Relaxed surfaces of Zn2GeO4 (R-3)

Miller indices refer to the conventional cell with roughly a = 14.3 Å, c = 9.6 Å. A slab's termination, or an adsorbate's site, needn't be the most stable one. Unless it was free, the lattice is the bulk crystal's, which may come from another functional.

A (11-20) slab (6 Ge, 24 O and 12 Zn atoms), relaxed in RPBE with the first 30 atoms held:
42
Lattice="9.0427 0 0 3.5115 9.1065 0 0 0 21.4862" pbc="T T F"
Zn 8.851 4.44 8.743
Ge 7.708 1.388 8.75
Zn 10.003 7.482 8.81
O 6.33 0.334 9.212
O 7.435 3.1 9.185
O 1.542 3.75 9.447
O 8.516 6.296 9.382
O 9.225 0.787 9.487
O 4.232 2.736 9.502
O 5.67 5.794 9.526
O 6.703 8.588 9.508
O 2.65 6.809 9.642
Zn 4.552 0.854 10.048
Zn 5.785 3.864 10.031
Ge 6.967 6.901 10.063
Zn 1.725 3.7 11.438
Ge 2.822 6.759 11.423
Zn 0.492 0.689 11.455
O 7.138 6.851 11.844
O 4.735 0.804 12.039
O 2.045 1.817 11.984
O 6.094 3.766 11.999
O 3.086 5.072 11.978
O 4.118 7.866 11.961
O 10.315 7.364 12.104
O 7.885 1.453 12.302
O 8.99 4.219 12.274
Zn 6.469 0.113 12.743
Ge 7.612 3.166 12.736
Zn 8.829 6.178 12.676
O 8.195 1.157 7.053
O 2.616 1.895 7.246
O 3.383 4.677 7.386
Zn 0.993 1.109 7.537
Ge 2.947 3.234 8.333
Zn 4.023 5.948 8.574
Zn 5.766 7.711 12.913
Ge 3.33 1.319 13.153
Zn 5.284 3.444 13.949
O 6.406 8.983 14.1
O 3.661 2.659 14.24
O 7.125 3.396 14.433

A (11-20) slab with H added as an adsorbate (6 Ge, 1 H, 24 O and 12 Zn atoms), relaxed in RPBE with the first 21 atoms held:
43
Lattice="9.0427 0 0 3.5115 9.1065 0 0 0 21.4862" pbc="T T F"
O 8.195 1.157 5.803
O 2.616 1.895 5.996
O 3.383 4.677 6.136
Zn 0.993 1.109 6.287
Ge 2.947 3.234 7.083
Zn 4.023 5.948 7.324
Ge 7.708 1.388 7.5
Zn 8.851 4.44 7.493
Zn 10.003 7.482 7.56
O 7.435 3.1 7.935
O 6.33 0.334 7.962
O 8.516 6.296 8.132
O 9.225 0.787 8.237
O 1.542 3.75 8.197
O 4.232 2.736 8.252
O 5.67 5.794 8.276
O 6.703 8.588 8.258
O 2.65 6.809 8.392
Zn 4.552 0.854 8.798
Zn 5.785 3.864 8.781
Ge 6.967 6.901 8.813
Zn 0.676 0.696 10.085
Zn 1.875 3.598 10.145
Ge 2.934 6.752 10.193
O 7.156 6.695 10.617
O 3.199 5.058 10.742
O 4.807 0.808 10.832
O 2.156 1.768 10.798
O 6.225 3.809 10.761
O 4.198 7.871 10.77
O 9.134 4.174 10.979
Zn 8.962 6.088 10.97
O 10.423 7.362 10.962
Zn 6.582 0.193 11.125
O 8.046 1.45 11.172
Ge 7.73 3.182 11.513
Zn 5.909 7.713 11.712
Zn 4.571 4.015 11.759
Ge 3.456 1.299 11.996
O 3.897 2.72 12.93
O 6.47 9.002 12.939
O 7.424 3.503 13.258
H 8.061 3.046 13.832

A (11-20) slab with H added as an adsorbate (6 Ge, 1 H, 24 O and 12 Zn atoms, net moment 0.3 μB), relaxed in RPBE with the first 21 atoms held:
43
Lattice="9.0427 0 0 3.5115 9.1065 0 0 0 21.4862" pbc="T T F"
O 8.195 1.157 5.803
O 2.616 1.895 5.996
O 3.383 4.677 6.136
Zn 0.993 1.109 6.287
Ge 2.947 3.234 7.083
Zn 4.023 5.948 7.324
Ge 7.708 1.388 7.5
Zn 8.851 4.44 7.493
Zn 10.003 7.482 7.56
O 7.435 3.1 7.935
O 6.33 0.334 7.962
O 8.516 6.296 8.132
O 9.225 0.787 8.237
O 1.542 3.75 8.197
O 4.232 2.736 8.252
O 5.67 5.794 8.276
O 6.703 8.588 8.258
O 2.65 6.809 8.392
Zn 4.552 0.854 8.798
Zn 5.785 3.864 8.781
Ge 6.967 6.901 8.813
Zn 0.694 0.71 10.08
Zn 1.843 3.569 10.11
Ge 2.914 6.905 10.171
O 7.162 6.696 10.621
O 2.198 1.779 10.736
O 6.242 3.646 10.716
O 3.118 5.124 10.676
O 4.25 7.885 10.789
O 4.812 0.795 10.865
O 9.224 4.241 11.036
Zn 8.981 6.145 10.981
O 10.421 7.463 10.965
Zn 6.634 0.341 11.118
O 8.168 1.474 11.169
Ge 7.795 3.228 11.486
H 3.403 4.969 11.597
Zn 5.991 7.765 11.728
Ge 3.456 1.373 11.96
O 3.779 2.877 12.856
Zn 5.543 3.324 12.896
O 6.457 9.104 12.943
O 7.351 3.47 13.205

A (11-20) slab (6 Ge, 24 O and 12 Zn atoms), relaxed in RPBE with the first 21 atoms held:
42
Lattice="9.0427 0 0 3.5115 9.1065 0 0 0 21.4862" pbc="T T F"
O 8.195 1.157 5.803
O 2.616 1.895 5.996
O 3.383 4.677 6.136
Zn 0.993 1.109 6.287
Ge 2.947 3.234 7.083
Zn 4.023 5.948 7.324
Ge 7.708 1.388 7.5
Zn 8.851 4.44 7.493
Zn 10.003 7.482 7.56
O 7.435 3.1 7.935
O 6.33 0.334 7.962
O 8.516 6.296 8.132
O 9.225 0.787 8.237
O 1.542 3.75 8.197
O 4.232 2.736 8.252
O 5.67 5.794 8.276
O 6.703 8.588 8.258
O 2.65 6.809 8.392
Zn 4.552 0.854 8.798
Zn 5.785 3.864 8.781
Ge 6.967 6.901 8.813
Zn 0.686 0.74 10.099
Zn 2.017 3.668 10.217
Ge 2.9 6.757 10.207
O 7.177 6.658 10.589
O 2.219 1.784 10.716
O 6.223 3.571 10.669
O 3.173 5.13 10.732
O 4.188 7.887 10.689
O 4.812 0.723 10.829
O 10.39 7.453 10.893
O 9.199 4.217 10.955
Zn 9.004 6.113 11.023
Zn 6.642 0.31 11.127
O 8.156 1.465 11.202
Ge 7.784 3.231 11.475
Zn 5.859 7.648 11.648
Ge 3.444 1.256 11.948
Zn 5.457 3.375 12.769
O 6.408 8.951 12.853
O 3.816 2.62 12.99
O 7.278 3.597 13.142

A (11-20) slab with OH added as an adsorbate (12 Ge, 1 H, 49 O and 24 Zn atoms, net moment 1 μB), relaxed in r2SCAN with the first 63 atoms held:
86
Lattice="8.8171 0 0 3.4228 8.8782 0 0 0 28.3466" pbc="T T F"
O 7.619 1.09 5.8
O 2.287 1.873 5.972
O 3.354 4.57 6.039
Zn 0.616 1.228 6.139
Ge 2.642 3.264 6.914
Zn 3.7 5.921 7.208
Ge 7.184 1.37 7.463
O 6.869 3.078 7.849
O 10.137 3.885 7.969
O 5.826 0.41 8.065
O 8.786 1.013 8.123
O 7.991 6.211 8.148
Zn 8.298 4.288 8.17
Zn 9.464 7.408 8.239
O 3.705 2.789 8.301
O 11.319 6.85 8.327
O 5.224 5.704 8.354
O 6.095 8.445 8.431
Zn 3.984 0.914 8.687
Zn 5.295 3.778 8.734
Ge 6.467 6.831 8.87
Zn 1.778 3.551 9.839
Zn 0.51 0.642 9.887
Ge 2.705 6.633 10.076
O 8.603 4.14 10.409
O 9.868 7.202 10.465
O 5.794 3.661 10.619
O 2.924 4.973 10.585
O 6.747 6.631 10.605
O 4.439 0.841 10.651
O 7.607 1.399 10.729
O 1.839 1.837 10.699
O 3.891 7.728 10.709
Ge 7.365 3.073 11.135
Zn 6.172 0.175 11.154
Zn 8.479 5.989 11.177
Ge 3.164 1.325 11.743
Zn 4.37 4.261 11.779
Zn 5.408 7.248 11.875
O 3.651 2.709 12.729
O 6.049 8.864 12.735
O 7.381 3.167 12.896
O 4.859 5.711 12.951
O 6.19 0.014 13.111
O 8.589 6.169 13.118
Zn 6.832 1.631 13.972
Zn 7.87 4.617 14.067
Ge 9.075 7.553 14.103
Zn 3.761 2.889 14.669
Ge 4.875 5.806 14.711
Zn 6.068 8.703 14.692
O 8.349 1.15 15.137
O 10.401 7.041 15.148
O 4.633 7.479 15.118
O 5.493 2.247 15.241
O 6.446 5.217 15.227
O 7.801 8.038 15.195
O 9.316 3.905 15.261
O 2.372 1.676 15.382
O 3.637 4.738 15.438
Ge 9.535 2.245 15.771
Zn 10.462 5.327 16.007
Zn 11.73 8.236 15.96
Ge 5.793 2.055 16.978
Zn 6.974 5.034 17.115
Zn 8.187 7.913 17.143
O 6.136 0.397 17.432
O 8.558 6.052 17.431
O 0.929 2.13 17.517
O 7.044 3.14 17.502
Zn 2.724 1.483 17.612
O 4.26 2.616 17.716
Zn 3.939 4.528 17.678
O 3.46 8.043 17.778
O 6.374 8.464 17.77
O 2.168 5.107 17.857
O 5.342 5.805 17.936
Ge 5.016 7.483 18.341
Zn 8.475 2.785 18.896
Ge 9.609 5.651 18.879
Zn 10.775 8.565 19.009
O 9.847 7.128 19.7
O 8.909 4.37 19.758
O 7.919 1.257 19.889
O 4.8 7.7 20.096
H 7.86 1.313 20.844

A (11-20) slab with OH added as an adsorbate (12 Ge, 1 H, 49 O and 24 Zn atoms, net moment 1 μB), relaxed in HSE06+D4 with the first 63 atoms held:
86
Lattice="8.8171 0 0 3.4228 8.8782 0 0 0 28.3466" pbc="T T F"
O 7.619 1.09 5.8
O 2.287 1.873 5.972
O 3.354 4.57 6.039
Zn 0.616 1.228 6.139
Ge 2.642 3.264 6.914
Zn 3.7 5.921 7.208
Ge 7.184 1.37 7.463
O 6.869 3.078 7.849
O 10.137 3.885 7.969
O 5.826 0.41 8.065
O 8.786 1.013 8.123
O 7.991 6.211 8.148
Zn 8.298 4.288 8.17
Zn 9.464 7.408 8.239
O 3.705 2.789 8.301
O 11.319 6.85 8.327
O 5.224 5.704 8.354
O 6.095 8.445 8.431
Zn 3.984 0.914 8.687
Zn 5.295 3.778 8.734
Ge 6.467 6.831 8.87
Zn 1.778 3.551 9.839
Zn 0.51 0.642 9.887
Ge 2.705 6.633 10.076
O 8.603 4.14 10.409
O 9.868 7.202 10.465
O 5.794 3.661 10.619
O 2.924 4.973 10.585
O 6.747 6.631 10.605
O 4.439 0.841 10.651
O 7.607 1.399 10.729
O 1.839 1.837 10.699
O 3.891 7.728 10.709
Ge 7.365 3.073 11.135
Zn 6.172 0.175 11.154
Zn 8.479 5.989 11.177
Ge 3.164 1.325 11.743
Zn 4.37 4.261 11.779
Zn 5.408 7.248 11.875
O 3.651 2.709 12.729
O 6.049 8.864 12.735
O 7.381 3.167 12.896
O 4.859 5.711 12.951
O 6.19 0.014 13.111
O 8.589 6.169 13.118
Zn 6.832 1.631 13.972
Zn 7.87 4.617 14.067
Ge 9.075 7.553 14.103
Zn 3.761 2.889 14.669
Ge 4.875 5.806 14.711
Zn 6.068 8.703 14.692
O 8.349 1.15 15.137
O 10.401 7.041 15.148
O 4.633 7.479 15.118
O 5.493 2.247 15.241
O 6.446 5.217 15.227
O 7.801 8.038 15.195
O 9.316 3.905 15.261
O 2.372 1.676 15.382
O 3.637 4.738 15.438
Ge 9.535 2.245 15.771
Zn 10.462 5.327 16.007
Zn 11.73 8.236 15.96
Ge 5.79 2.058 16.97
Zn 6.971 5.033 17.112
Zn 8.183 7.914 17.138
O 6.126 0.405 17.415
O 8.554 6.053 17.427
O 0.931 2.132 17.507
O 7.037 3.138 17.489
Zn 2.723 1.484 17.612
O 4.261 2.617 17.702
Zn 3.93 4.529 17.682
O 3.466 8.042 17.778
O 6.365 8.464 17.756
O 2.161 5.111 17.855
O 5.334 5.809 17.921
Ge 5.018 7.482 18.325
Zn 8.47 2.783 18.886
Ge 9.603 5.653 18.867
Zn 10.765 8.572 18.993
O 8.907 4.373 19.739
O 9.842 7.129 19.68
O 7.919 1.255 19.885
O 4.864 7.672 20.095
H 7.862 1.31 20.836

A (21-31) slab with CO added as an adsorbate (1 C, 18 Ge, 73 O and 36 Zn atoms), relaxed in r2SCAN with the first 65 atoms held:
128
Lattice="8.8171 0 0 0.7257 15.1033 0 0 0 26.2591" pbc="T T F"
O 1.569 1.251 6.06
O 2.703 8.084 6.082
O 5.571 8.507 6.219
O 8.999 12.958 6.223
O 8.494 3.429 6.317
O 4.788 2.79 6.417
Zn 1.292 14.506 6.366
Zn 3.357 1.629 6.459
Zn 2.354 6.416 6.647
Zn 7.079 9.458 6.642
O 8.702 8.566 6.699
O 2.946 13.401 6.806
Ge 4.054 8.67 6.999
Ge 0.43 2.127 7.14
Zn 2.35 11.581 7.057
Zn 7.784 4.887 7.158
O 3.08 4.841 7.294
O 8.354 0.671 7.539
O 3.781 10.375 7.451
O 6.898 11.204 7.455
Ge 4.655 4.055 7.572
Ge 8.323 12.232 7.648
O 6.003 5.215 7.699
O 0.501 6.04 7.754
O 3.587 0.472 8.031
O 0.857 11.192 8.144
Ge 8.893 7.762 8.192
Ge 3.574 14.026 8.328
O 4.141 7.64 8.487
Zn 5.226 11.171 8.502
O 1.14 2.806 8.65
Zn 1.73 4.619 8.725
Zn 5.784 6.758 8.964
O 4.795 12.989 9.036
O 7.978 13.347 8.971
O 7.383 7.834 9.128
O 4.481 3.399 9.21
Zn 9.23 14.8 9.21
O 1.294 8.367 9.298
O 2.21 14.013 9.448
Zn 4.082 1.544 9.558
Zn 1.253 10.248 9.775
Zn 6.337 13.722 9.949
Zn 2.886 7.46 9.962
O 2.337 5.604 10.242
O 5.398 10.141 10.17
O 5.513 0.517 10.389
Zn 7.074 9.189 10.503
O 8.291 0.994 10.624
Zn 0.967 2.202 10.551
O 2.765 11.033 10.712
O 5.669 6.013 10.838
O 8.44 10.537 10.819
O 2.665 1.328 10.865
Zn 5.07 4.154 10.897
Zn 2.414 12.909 11.053
Ge 6.737 1.236 11.406
Ge 4.104 10.083 11.361
O 3.52 8.436 11.528
O 6.47 2.96 11.632
O 6.661 12.718 11.584
O 0.762 3.772 11.73
Ge 2.116 4.894 11.847
Ge 8.153 11.869 11.912
O 0.69 12.991 12.029
O 3.804 13.801 12.121
O 3.61 4.05 12.177
O 6.746 8.332 12.229
Ge 2.813 0.42 12.351
Ge 6.163 6.683 12.394
Zn 7.854 3.854 12.707
O 6.877 0.324 12.89
O 1.815 6.221 12.947
O 4.592 10.758 12.921
Zn 5.203 12.62 12.866
O 7.497 5.729 13.038
O 1.259 0.651 13.134
Zn 9.3 14.56 13.209
Zn 3.178 7.573 13.254
O 4.038 1.137 13.368
O 7.94 11.155 13.518
O 4.864 6.64 13.578
Zn 3.951 3.035 13.806
Zn 7.387 9.298 13.791
Zn 9.002 6.471 14.02
Zn 5.478 0.14 14.22
O 8.065 2.734 14.295
Zn 1.042 1.956 14.537
O 8.959 8.368 14.473
O 5.802 13.377 14.553
O 5.491 3.78 14.711
O 2.879 8.912 14.661
O 2.304 3.396 14.774
Zn 4.467 10.021 14.786
Zn 8.514 12.149 15.041
O 9.118 13.954 15.114
Zn 5.046 5.588 15.227
O 6.125 9.166 15.271
Ge 6.728 2.78 15.444
O 0.548 5.475 15.617
Ge 1.357 8.976 15.578
O 5.974 1.229 15.739
O 0.936 10.694 16.032
Ge 1.946 4.502 16.099
O 4.251 11.566 16.052
O 1.188 0.982 16.213
O 6.48 6.415 16.247
Ge 5.607 12.719 16.188
O 3.36 5.558 16.258
O 7.174 11.914 16.475
Zn 2.468 11.88 16.597
Ge 1.011 14.641 16.623
Ge 6.186 8.099 16.725
Zn 7.939 5.304 16.903
O 7.375 3.415 16.951
Zn 3.196 7.291 17.072
O 1.527 8.118 17.052
Zn 7.902 10.332 17.104
Zn 6.184 0.056 17.294
O 5.484 13.986 17.342
Zn 0.186 2.276 17.381
O 1.752 13.329 17.446
O 4.678 8.268 17.525
O 1.386 3.756 17.565
O 7.974 0.421 17.705
O 7.537 8.659 17.676
C 8.633 6.184 18.652
O 9.114 6.58 19.584

A (21-31) slab with CO added as an adsorbate (1 C, 18 Ge, 73 O and 36 Zn atoms), relaxed in r2SCAN with the first 65 atoms held:
128
Lattice="8.8171 0 0 0.7257 15.1033 0 0 0 26.2591" pbc="T T F"
O 1.569 1.251 6.06
O 2.703 8.084 6.082
O 5.571 8.507 6.219
O 8.999 12.958 6.223
O 8.494 3.429 6.317
O 4.788 2.79 6.417
Zn 1.292 14.506 6.366
Zn 3.357 1.629 6.459
Zn 2.354 6.416 6.647
Zn 7.079 9.458 6.642
O 8.702 8.566 6.699
O 2.946 13.401 6.806
Ge 4.054 8.67 6.999
Ge 0.43 2.127 7.14
Zn 2.35 11.581 7.057
Zn 7.784 4.887 7.158
O 3.08 4.841 7.294
O 8.354 0.671 7.539
O 3.781 10.375 7.451
O 6.898 11.204 7.455
Ge 4.655 4.055 7.572
Ge 8.323 12.232 7.648
O 6.003 5.215 7.699
O 0.501 6.04 7.754
O 3.587 0.472 8.031
O 0.857 11.192 8.144
Ge 8.893 7.762 8.192
Ge 3.574 14.026 8.328
O 4.141 7.64 8.487
Zn 5.226 11.171 8.502
O 1.14 2.806 8.65
Zn 1.73 4.619 8.725
Zn 5.784 6.758 8.964
O 4.795 12.989 9.036
O 7.978 13.347 8.971
O 7.383 7.834 9.128
O 4.481 3.399 9.21
Zn 9.23 14.8 9.21
O 1.294 8.367 9.298
O 2.21 14.013 9.448
Zn 4.082 1.544 9.558
Zn 1.253 10.248 9.775
Zn 6.337 13.722 9.949
Zn 2.886 7.46 9.962
O 2.337 5.604 10.242
O 5.398 10.141 10.17
O 5.513 0.517 10.389
Zn 7.074 9.189 10.503
O 8.291 0.994 10.624
Zn 0.967 2.202 10.551
O 2.765 11.033 10.712
O 5.669 6.013 10.838
O 8.44 10.537 10.819
O 2.665 1.328 10.865
Zn 5.07 4.154 10.897
Zn 2.414 12.909 11.053
Ge 6.737 1.236 11.406
Ge 4.104 10.083 11.361
O 3.52 8.436 11.528
O 6.47 2.96 11.632
O 6.661 12.718 11.584
O 0.762 3.772 11.73
Ge 2.116 4.894 11.847
Ge 8.153 11.869 11.912
O 0.69 12.991 12.029
O 3.797 13.809 12.133
O 3.604 4.04 12.175
O 6.754 8.321 12.226
Ge 2.802 0.429 12.358
Ge 6.163 6.679 12.399
Zn 7.855 3.855 12.704
O 6.878 0.335 12.897
O 1.818 6.221 12.945
O 4.585 10.765 12.916
Zn 5.201 12.617 12.865
O 1.248 0.662 13.148
O 7.496 5.726 13.063
Zn 9.296 14.552 13.216
Zn 3.185 7.574 13.256
O 4.021 1.153 13.38
O 7.93 11.148 13.507
O 4.853 6.604 13.57
Zn 3.933 3.057 13.821
Zn 7.371 9.304 13.804
Zn 9.014 6.506 14
Zn 5.458 0.124 14.198
O 8.056 2.749 14.313
O 8.946 8.382 14.494
Zn 1.042 1.966 14.558
O 2.851 8.915 14.635
O 5.809 13.368 14.553
O 5.469 3.799 14.744
O 2.288 3.423 14.801
Zn 4.44 10.013 14.774
Zn 8.487 12.106 15.055
O 9.094 13.931 15.115
O 6.049 9.073 15.186
Zn 5.041 5.631 15.264
Ge 6.694 2.757 15.434
O 0.586 5.566 15.647
Ge 1.348 9.004 15.584
O 5.94 1.211 15.728
O 0.968 10.74 16.003
O 4.241 11.57 16.021
Ge 1.951 4.537 16.133
O 1.165 0.956 16.225
Ge 5.63 12.68 16.18
O 3.36 5.595 16.304
O 6.46 6.446 16.331
O 7.14 11.811 16.45
Zn 2.485 11.924 16.55
Ge 0.965 14.625 16.623
Zn 7.867 5.231 16.686
Ge 6.217 8.184 16.734
O 7.342 3.384 16.951
Zn 3.217 7.354 17.106
O 1.58 8.243 17.097
Zn 6.145 0.048 17.281
Zn 0.169 2.269 17.382
Zn 8.161 10.486 17.418
O 5.489 13.933 17.355
O 4.709 8.328 17.547
O 1.656 13.284 17.468
O 1.339 3.763 17.558
O 7.578 8.767 17.613
O 7.936 0.408 17.708
C 8.958 11.443 19.081
O 9.271 11.894 20.057

A (21-31) slab (18 Ge, 72 O and 36 Zn atoms), relaxed in HSE06+D4 with the first 65 atoms held:
126
Lattice="8.8171 0 0 0.7257 15.1033 0 0 0 26.2591" pbc="T T F"
O 1.569 1.251 6.06
O 2.703 8.084 6.082
O 5.571 8.507 6.219
O 8.999 12.958 6.223
O 8.494 3.429 6.317
O 4.788 2.79 6.417
Zn 1.292 14.506 6.366
Zn 3.357 1.629 6.459
Zn 2.354 6.416 6.647
Zn 7.079 9.458 6.642
O 8.702 8.566 6.699
O 2.946 13.401 6.806
Ge 4.054 8.67 6.999
Ge 0.43 2.127 7.14
Zn 2.35 11.581 7.057
Zn 7.784 4.887 7.158
O 3.08 4.841 7.294
O 8.354 0.671 7.539
O 3.781 10.375 7.451
O 6.898 11.204 7.455
Ge 4.655 4.055 7.572
Ge 8.323 12.232 7.648
O 6.003 5.215 7.699
O 0.501 6.04 7.754
O 3.587 0.472 8.031
O 0.857 11.192 8.144
Ge 8.893 7.762 8.192
Ge 3.574 14.026 8.328
O 4.141 7.64 8.487
Zn 5.226 11.171 8.502
O 1.14 2.806 8.65
Zn 1.73 4.619 8.725
Zn 5.784 6.758 8.964
O 4.795 12.989 9.036
O 7.978 13.347 8.971
O 7.383 7.834 9.128
O 4.481 3.399 9.21
Zn 9.23 14.8 9.21
O 1.294 8.367 9.298
O 2.21 14.013 9.448
Zn 4.082 1.544 9.558
Zn 1.253 10.248 9.775
Zn 6.337 13.722 9.949
Zn 2.886 7.46 9.962
O 2.337 5.604 10.242
O 5.398 10.141 10.17
O 5.513 0.517 10.389
Zn 7.074 9.189 10.503
O 8.291 0.994 10.624
Zn 0.967 2.202 10.551
O 2.765 11.033 10.712
O 5.669 6.013 10.838
O 8.44 10.537 10.819
O 2.665 1.328 10.865
Zn 5.07 4.154 10.897
Zn 2.414 12.909 11.053
Ge 6.737 1.236 11.406
Ge 4.104 10.083 11.361
O 3.52 8.436 11.528
O 6.47 2.96 11.632
O 6.661 12.718 11.584
O 0.762 3.772 11.73
Ge 2.116 4.894 11.847
Ge 8.153 11.869 11.912
O 0.69 12.991 12.029
O 3.795 13.811 12.124
O 3.602 4.049 12.17
O 6.747 8.32 12.226
Ge 2.804 0.424 12.346
Ge 6.165 6.679 12.391
Zn 7.852 3.858 12.7
O 6.878 0.335 12.887
O 1.831 6.221 12.935
O 4.598 10.753 12.911
Zn 5.194 12.613 12.855
O 7.501 5.734 13.036
O 1.255 0.665 13.125
Zn 3.196 7.569 13.249
Zn 9.302 14.565 13.201
O 4.024 1.142 13.359
O 7.934 11.158 13.507
O 4.875 6.621 13.575
Zn 3.929 3.039 13.8
Zn 7.388 9.301 13.786
Zn 9.016 6.514 13.972
Zn 5.457 0.121 14.19
O 8.054 2.751 14.302
O 8.982 8.397 14.447
Zn 1.036 1.967 14.532
O 5.786 13.368 14.541
O 2.885 8.926 14.622
O 5.474 3.769 14.713
O 2.287 3.42 14.773
Zn 4.485 10.004 14.782
Zn 8.54 12.141 15.025
O 9.134 13.952 15.099
Zn 5.043 5.588 15.241
O 6.127 9.118 15.254
Ge 6.695 2.738 15.416
Ge 1.377 9.002 15.547
O 0.59 5.56 15.599
O 5.96 1.194 15.713
O 0.957 10.718 15.987
O 4.27 11.554 16.039
Ge 1.944 4.532 16.089
O 1.177 0.989 16.201
Ge 5.616 12.706 16.169
O 3.36 5.564 16.276
O 6.486 6.395 16.289
O 7.184 11.917 16.447
Zn 2.49 11.871 16.594
Ge 1.023 14.637 16.6
Zn 7.917 5.192 16.694
Ge 6.212 8.094 16.737
O 7.331 3.365 16.928
O 1.565 8.2 17.036
Zn 3.182 7.298 17.118
Zn 7.922 10.356 17.114
Zn 6.177 0.045 17.291
O 5.488 13.962 17.326
Zn 0.164 2.256 17.388
O 1.781 13.341 17.416
O 1.283 3.802 17.513
O 4.697 8.255 17.509
O 7.975 0.4 17.676
O 7.554 8.682 17.654

A (21-31) slab with CO added as an adsorbate (1 C, 18 Ge, 73 O and 36 Zn atoms), relaxed in HSE06+D4 with the first 65 atoms held:
128
Lattice="8.8171 0 0 0.7257 15.1033 0 0 0 26.2591" pbc="T T F"
O 1.569 1.251 6.06
O 2.703 8.084 6.082
O 5.571 8.507 6.219
O 8.999 12.958 6.223
O 8.494 3.429 6.317
O 4.788 2.79 6.417
Zn 1.292 14.506 6.366
Zn 3.357 1.629 6.459
Zn 2.354 6.416 6.647
Zn 7.079 9.458 6.642
O 8.702 8.566 6.699
O 2.946 13.401 6.806
Ge 4.054 8.67 6.999
Ge 0.43 2.127 7.14
Zn 2.35 11.581 7.057
Zn 7.784 4.887 7.158
O 3.08 4.841 7.294
O 8.354 0.671 7.539
O 3.781 10.375 7.451
O 6.898 11.204 7.455
Ge 4.655 4.055 7.572
Ge 8.323 12.232 7.648
O 6.003 5.215 7.699
O 0.501 6.04 7.754
O 3.587 0.472 8.031
O 0.857 11.192 8.144
Ge 8.893 7.762 8.192
Ge 3.574 14.026 8.328
O 4.141 7.64 8.487
Zn 5.226 11.171 8.502
O 1.14 2.806 8.65
Zn 1.73 4.619 8.725
Zn 5.784 6.758 8.964
O 4.795 12.989 9.036
O 7.978 13.347 8.971
O 7.383 7.834 9.128
O 4.481 3.399 9.21
Zn 9.23 14.8 9.21
O 1.294 8.367 9.298
O 2.21 14.013 9.448
Zn 4.082 1.544 9.558
Zn 1.253 10.248 9.775
Zn 6.337 13.722 9.949
Zn 2.886 7.46 9.962
O 2.337 5.604 10.242
O 5.398 10.141 10.17
O 5.513 0.517 10.389
Zn 7.074 9.189 10.503
O 8.291 0.994 10.624
Zn 0.967 2.202 10.551
O 2.765 11.033 10.712
O 5.669 6.013 10.838
O 8.44 10.537 10.819
O 2.665 1.328 10.865
Zn 5.07 4.154 10.897
Zn 2.414 12.909 11.053
Ge 6.737 1.236 11.406
Ge 4.104 10.083 11.361
O 3.52 8.436 11.528
O 6.47 2.96 11.632
O 6.661 12.718 11.584
O 0.762 3.772 11.73
Ge 2.116 4.894 11.847
Ge 8.153 11.869 11.912
O 0.69 12.991 12.029
O 3.8 13.808 12.117
O 3.604 4.052 12.169
O 6.742 8.326 12.221
Ge 2.811 0.42 12.342
Ge 6.163 6.685 12.384
Zn 7.852 3.863 12.694
O 6.878 0.329 12.882
O 1.819 6.218 12.938
O 4.591 10.763 12.908
Zn 5.199 12.625 12.856
O 7.495 5.737 13.025
O 1.261 0.652 13.119
Zn 3.181 7.568 13.245
Zn 9.301 14.565 13.198
O 4.031 1.137 13.353
O 7.942 11.156 13.507
O 4.867 6.637 13.559
Zn 3.948 3.034 13.792
Zn 7.392 9.298 13.774
Zn 9.004 6.48 13.998
Zn 5.472 0.143 14.202
O 8.058 2.739 14.279
Zn 1.038 1.967 14.508
O 8.967 8.377 14.452
O 5.801 13.38 14.541
O 2.878 8.918 14.641
O 2.298 3.405 14.75
O 5.489 3.777 14.7
Zn 4.467 10.023 14.768
Zn 8.515 12.15 15.026
O 9.12 13.953 15.097
Zn 5.046 5.587 15.206
O 6.121 9.157 15.241
Ge 6.727 2.779 15.42
Ge 1.361 8.985 15.549
O 0.551 5.479 15.59
O 5.976 1.234 15.715
O 0.945 10.695 16.007
O 4.258 11.574 16.027
Ge 1.946 4.511 16.068
O 1.17 0.989 16.181
O 3.351 5.569 16.224
O 6.474 6.426 16.225
Ge 5.613 12.717 16.167
O 7.169 11.905 16.447
Zn 2.476 11.881 16.58
Ge 1.009 14.647 16.594
Ge 6.184 8.107 16.694
O 7.378 3.412 16.919
Zn 7.93 5.304 16.854
O 1.528 8.132 17.02
Zn 3.187 7.292 17.064
Zn 7.92 10.344 17.105
Zn 6.171 0.079 17.278
O 5.497 13.974 17.324
Zn 0.193 2.28 17.366
O 1.764 13.343 17.407
O 1.395 3.762 17.529
O 4.675 8.273 17.484
O 7.523 8.67 17.648
O 7.973 0.413 17.676
C 8.633 6.227 18.645
O 9.093 6.624 19.58
